Relaxed structures: P4/nmm BaHBr(101) on P63/mmc WSe2(0001)

3 cells of BaHBr(101) on 12 of WSe2(0001), with [1-1-1] along [11-20]; the film is strained by +1.8% and −4.9% in the plane and +1.3% along its normal. The learned potential PET-MAD placed the film on the substrate, for up to three pairs of terminations. DFT then relaxed up to 6 Å on each side of the interface, with the rest of the substrate held and the rest of the film rigid, and the same atoms of each slab alone.

The interface (30 Ba, 30 Br, 30 H, 96 Se and 48 W atoms), relaxed in r2SCAN+rVV10:
234
Lattice="-9.8979 0 0 3.2993 -11.4292 0 0 0 57.6" pbc="T T F"
Se -4.942 -10.484 6.551
Se -1.643 -10.484 6.551
Se 1.656 -10.484 6.551
Se -6.592 -7.626 6.551
Se -3.293 -7.626 6.551
Se 0.006 -7.626 6.551
Se -8.242 -4.769 6.551
Se -4.942 -4.769 6.551
Se -1.643 -4.769 6.551
Se -6.592 -1.912 6.551
Se -3.293 -1.912 6.551
Se 0.006 -1.912 6.551
W -6.595 -9.531 8.214
W -3.296 -9.531 8.214
W 0.004 -9.531 8.214
W -4.945 -6.674 8.214
W -1.646 -6.674 8.214
W 1.653 -6.674 8.214
W -6.595 -3.817 8.214
W -3.296 -3.817 8.214
W 0.004 -3.817 8.214
W -8.245 -0.959 8.214
W -4.945 -0.959 8.214
W -1.646 -0.959 8.214
Se -4.945 -10.484 9.875
Se -1.646 -10.484 9.875
Se 1.653 -10.484 9.875
Se -6.595 -7.627 9.875
Se -3.296 -7.627 9.875
Se 0.004 -7.627 9.875
Se -8.245 -4.769 9.875
Se -4.945 -4.769 9.875
Se -1.646 -4.769 9.875
Se -6.595 -1.912 9.875
Se -3.296 -1.912 9.875
Se 0.004 -1.912 9.875
Se -6.599 -9.524 13.191
Se -3.299 -9.524 13.191
Se 0 -9.524 13.191
Se -4.949 -6.667 13.191
Se -1.65 -6.667 13.191
Se 1.65 -6.667 13.191
Se -6.599 -3.81 13.191
Se -3.299 -3.81 13.191
Se 0 -3.81 13.191
Se -8.248 -0.952 13.191
Se -4.949 -0.952 13.191
Se -1.65 -0.952 13.191
W -4.949 -10.477 14.857
W -1.65 -10.477 14.857
W 1.65 -10.477 14.857
W -6.599 -7.619 14.857
W -3.299 -7.619 14.857
W 0 -7.619 14.857
W -8.248 -4.762 14.857
W -4.949 -4.762 14.857
W -1.65 -4.762 14.857
W -6.599 -1.905 14.857
W -3.299 -1.905 14.857
W 0 -1.905 14.857
Se -6.599 -9.524 16.523
Se -3.299 -9.524 16.523
Se 0 -9.524 16.523
Se -4.949 -6.667 16.523
Se -1.65 -6.667 16.523
Se 1.65 -6.667 16.523
Se -6.599 -3.81 16.523
Se -3.299 -3.81 16.523
Se 0 -3.81 16.523
Se -8.248 -0.952 16.523
Se -4.949 -0.952 16.523
Se -1.65 -0.952 16.523
Se -4.949 -10.477 19.732
Se -1.65 -10.477 19.732
Se 1.65 -10.477 19.732
Se -6.599 -7.619 19.732
Se -3.299 -7.619 19.732
Se 0 -7.619 19.732
Se -8.248 -4.762 19.732
Se -4.949 -4.762 19.732
Se -1.65 -4.762 19.732
Se -6.599 -1.905 19.732
Se -3.299 -1.905 19.732
Se 0 -1.905 19.732
W -6.599 -9.524 21.399
W -3.299 -9.524 21.399
W 0 -9.524 21.399
W -4.949 -6.667 21.399
W -1.65 -6.667 21.399
W 1.65 -6.667 21.399
W -6.599 -3.81 21.399
W -3.299 -3.81 21.399
W 0 -3.81 21.399
W -8.248 -0.952 21.399
W -4.949 -0.952 21.399
W -1.65 -0.952 21.399
Se -4.949 -10.477 23.065
Se -1.65 -10.477 23.065
Se 1.65 -10.477 23.065
Se -6.599 -7.619 23.065
Se -3.299 -7.619 23.065
Se 0 -7.619 23.065
Se -8.248 -4.762 23.065
Se -4.949 -4.762 23.065
Se -1.65 -4.762 23.065
Se -6.599 -1.905 23.065
Se -3.299 -1.905 23.065
Se 0 -1.905 23.065
Se -6.642 -9.492 26.284
Se -3.314 -9.499 26.286
Se -0.031 -9.497 26.312
Se -4.977 -6.631 26.297
Se -1.668 -6.638 26.302
Se 1.622 -6.638 26.306
Se -6.621 -3.783 26.317
Se -3.323 -3.779 26.316
Se -0.023 -3.79 26.304
Se -8.268 -0.938 26.287
Se -4.974 -0.929 26.324
Se -1.688 -0.929 26.304
W -4.986 -10.445 27.929
W 1.623 -10.451 27.968
W -1.679 -10.448 27.982
W -6.621 -7.595 27.962
W -3.33 -7.591 27.951
W -0.025 -7.592 27.977
W -8.273 -4.737 27.978
W -4.971 -4.738 27.979
W -1.672 -4.737 27.975
W -6.628 -1.879 27.984
W -3.324 -1.88 27.988
W -0.029 -1.877 27.955
Se -6.619 -9.5 29.627
Se -3.36 -9.495 29.598
Se -0.018 -9.496 29.643
Se 1.639 -6.65 29.631
Se -4.972 -6.649 29.638
Se -1.691 -6.65 29.631
Se -6.622 -3.792 29.647
Se -0.025 -3.768 29.634
Se -8.291 -0.897 29.602
Se -1.664 -0.926 29.64
Se -3.317 -3.79 29.65
Se -4.981 -0.922 29.658
Br 0.043 -5.8 32.614
Br -2.094 -9.619 32.671
Br -7.635 -2.037 32.669
H 0.949 -11.319 33.033
H -6.739 -7.521 32.991
H -4.563 -3.713 33.031
Ba 0.866 -8.748 33.672
Ba -6.844 -4.956 33.674
Ba -4.647 -1.136 33.676
Ba -4.703 -8.572 34.234
Ba -2.518 -4.76 34.241
Ba -0.316 -0.952 34.246
H -6.858 -9.894 34.835
H -4.668 -6.094 34.838
H -2.471 -2.277 34.836
Br -3.945 -11.393 35.666
Br -1.744 -7.578 35.671
Br 0.447 -3.779 35.668
Br 0.038 -10.8 36.234
Br -7.664 -6.994 36.23
Br -5.467 -3.187 36.235
H -4.741 -8.507 36.893
H -2.544 -4.696 36.9
H -0.341 -0.888 36.9
Ba -6.889 -9.843 37.648
Ba -4.69 -6.035 37.647
Ba -2.493 -2.224 37.649
Ba -2.598 -9.635 38.103
Ba -0.399 -5.825 38.103
Ba -8.097 -2.015 38.103
H -4.764 -10.957 38.864
H -2.565 -7.148 38.864
H -0.365 -3.338 38.864
Br 0.39 -8.679 39.474
Br -7.308 -4.869 39.474
Br -5.108 -1.059 39.474
Br -5.568 -8.058 40.192
Br -3.369 -4.249 40.192
Br -1.169 -0.439 40.192
H -2.609 -9.584 40.806
H -0.409 -5.774 40.806
H -8.107 -1.964 40.806
Ba -4.779 -10.91 41.565
Ba -2.58 -7.1 41.565
Ba -0.38 -3.29 41.565
Ba -0.483 -10.682 42
Ba 1.717 -6.872 42
Ba -5.981 -3.062 42
H -0.449 -8.195 42.762
H -8.148 -4.385 42.762
H -5.948 -0.575 42.762
Br 2.506 -9.726 43.371
Br -5.192 -5.916 43.371
Br -2.992 -2.106 43.371
Br -3.453 -9.105 44.089
Br -1.253 -5.296 44.089
Br -8.951 -1.486 44.089
H -0.493 -10.63 44.703
H 1.707 -6.821 44.703
H -5.991 -3.011 44.703
Ba -0.464 -8.147 45.462
Ba -8.162 -4.337 45.462
Ba -5.963 -0.528 45.462
Ba -6.065 -7.919 45.898
Ba -3.865 -4.109 45.898
Ba -1.666 -0.3 45.898
H 1.672 -9.256 46.655
H -6.026 -5.447 46.655
H -3.826 -1.637 46.655
Br -5.292 -10.788 47.296
Br -3.092 -6.978 47.296
Br -0.893 -3.168 47.296
Br -1.316 -10.184 47.913
Br 0.883 -6.374 47.913
Br -6.815 -2.564 47.913
H -6.094 -7.889 48.702
H -3.894 -4.08 48.702
H -1.695 -0.27 48.702
Ba 1.637 -9.211 49.33
Ba -6.062 -5.401 49.33
Ba -3.862 -1.591 49.33
Ba -3.877 -9.065 49.873
Ba -1.677 -5.255 49.873
Ba -9.376 -1.445 49.873
H -6.183 -10.312 50.521
H -3.984 -6.502 50.521
H -1.784 -2.692 50.521
Br -0.894 -8.17 51.126
Br -8.592 -4.36 51.126
Br -6.393 -0.55 51.126

The strained slab of P4/nmm BaHBr(101) alone (30 Ba, 30 Br and 30 H atoms), relaxed in r2SCAN+rVV10:
90
Lattice="-9.8979 0 0 3.2993 -11.4292 0 0 0 32" pbc="T T F"
Br -2.204 -9.577 6.671
Br -0.004 -5.768 6.671
Br -7.702 -1.957 6.672
H 0.899 -11.272 7.27
H -6.799 -7.462 7.27
H -4.6 -3.652 7.271
Ba 0.767 -8.684 7.909
Ba -6.931 -4.874 7.91
Ba -4.732 -1.065 7.91
Ba -4.736 -8.543 8.452
Ba -2.535 -4.734 8.452
Ba -0.337 -0.923 8.453
H -6.902 -9.865 9.064
H -4.703 -6.055 9.064
H -2.503 -2.246 9.065
Br -3.984 -11.381 9.869
Br -1.784 -7.572 9.868
Br 0.415 -3.762 9.868
Br -0.011 -10.773 10.475
Br -7.71 -6.963 10.475
Br -5.511 -3.154 10.475
H -4.769 -8.493 11.121
H -2.569 -4.683 11.121
H -0.37 -0.873 11.121
Ba -6.93 -9.822 11.873
Ba -4.73 -6.013 11.873
Ba -2.531 -2.203 11.873
Ba -2.637 -9.622 12.328
Ba -0.437 -5.812 12.328
Ba -8.136 -2.003 12.328
H -4.803 -10.945 13.089
H -2.603 -7.135 13.089
H -0.404 -3.325 13.089
Br 0.352 -8.666 13.699
Br -7.346 -4.856 13.699
Br -5.147 -1.047 13.699
Br -5.607 -8.046 14.417
Br -3.407 -4.236 14.417
Br -1.208 -0.426 14.417
H -2.647 -9.571 15.031
H -0.447 -5.761 15.031
H -8.146 -1.951 15.031
Ba -4.818 -10.897 15.79
Ba -2.618 -7.087 15.79
Ba -0.419 -3.278 15.79
Ba -0.521 -10.669 16.225
Ba 1.679 -6.859 16.225
Ba -6.02 -3.05 16.225
H -0.488 -8.182 16.987
H -8.186 -4.372 16.987
H -5.986 -0.563 16.987
Br 2.468 -9.713 17.597
Br -5.231 -5.903 17.597
Br -3.031 -2.094 17.597
Br -3.491 -9.093 18.314
Br -1.291 -5.283 18.314
Br -8.99 -1.473 18.314
H -0.531 -10.618 18.928
H 1.668 -6.808 18.928
H -6.03 -2.998 18.928
Ba -0.502 -8.134 19.688
Ba -8.201 -4.325 19.688
Ba -6.001 -0.515 19.688
Ba -6.104 -7.906 20.123
Ba -3.904 -4.097 20.123
Ba -1.704 -0.287 20.123
H 1.634 -9.243 20.88
H -6.064 -5.434 20.88
H -3.865 -1.624 20.88
Br -5.33 -10.775 21.521
Br -3.131 -6.965 21.521
Br -0.931 -3.156 21.521
Br -1.355 -10.171 22.138
Br 0.845 -6.361 22.138
Br -6.853 -2.552 22.138
H -6.132 -7.877 22.927
H -3.933 -4.067 22.927
H -1.733 -0.257 22.927
Ba 1.598 -9.198 23.555
Ba -6.1 -5.388 23.555
Ba -3.9 -1.579 23.555
Ba -3.915 -9.052 24.099
Ba -1.716 -5.242 24.099
Ba -9.414 -1.433 24.099
H -6.221 -10.299 24.746
H -4.022 -6.489 24.746
H -1.823 -2.679 24.746
Br -0.932 -8.157 25.351
Br -8.631 -4.347 25.351
Br -6.431 -0.537 25.351
